Relaxed crystal structures

RbFeS2 (C2/c), relaxed in r2SCAN+rVV10:
{"group": "C2/c", "cell": {"a": 7.141, "b": 11.601, "c": 5.441, "beta": 112.39}, "sites": [["Rb", "4e", 0, 0.1439, 0.25], ["Fe", "4e", 0, 0.5026, 0.25], ["S", "8f", 0.1909, 0.3935, 0.0998]]}

AgFeS2 (I-42d), relaxed in r2SCAN+rVV10:
{"group": "I-42d", "cell": {"a": 5.632, "c": 10.313}, "sites": [["Ag", "4a", 0, 0, 0], ["Fe", "4b", 0, 0, 0.5], ["S", "8d", 0.2936, 0.25, 0.125]]}

TlFeS2 (C2/m), relaxed in r2SCAN+rVV10:
{"group": "C2/m", "cell": {"a": 11.639, "b": 5.326, "c": 6.821, "beta": 117.71}, "sites": [["Tl", "4i", 0.1751, 0, 0.6384], ["Fe", "4g", 0, 0.2496, 0], ["S", "4i", 0.1704, 0, 0.0896], ["S", "4i", 0.5349, 0, 0.2814]]}

TlFeS2 (I-4m2), relaxed in r2SCAN+rVV10:
{"group": "I-4m2", "cell": {"a": 3.664, "c": 13.213}, "sites": [["Tl", "2a", 0, 0, 0], ["Fe", "2c", 0, 0.5, 0.25], ["S", "4e", 0, 0, 0.348]]}

BaFe2S4 (I4/m), relaxed in r2SCAN+rVV10:
{"group": "I4/m", "cell": {"a": 7.667, "c": 5.3}, "sites": [["Ba", "2a", 0, 0, 0], ["Fe", "4d", 0, 0.5, 0.25], ["S", "8h", 0.6185, 0.1985, 0]]}

TlFeS2 (P42/mmc), relaxed in r2SCAN+rVV10:
{"group": "P4_2/mmc", "cell": {"a": 3.663, "c": 13.217}, "sites": [["Tl", "2d", 0, 0.5, 0.5], ["Fe", "2e", 0, 0, 0.25], ["S", "4i", 0, 0.5, 0.152]]}

RbFeSe2 (P42/mmc), relaxed in r2SCAN+rVV10:
{"group": "P4_2/mmc", "cell": {"a": 3.923, "c": 13.877}, "sites": [["Rb", "2d", 0, 0.5, 0.5], ["Fe", "2e", 0, 0, 0.25], ["Se", "4i", 0, 0.5, 0.1531]]}
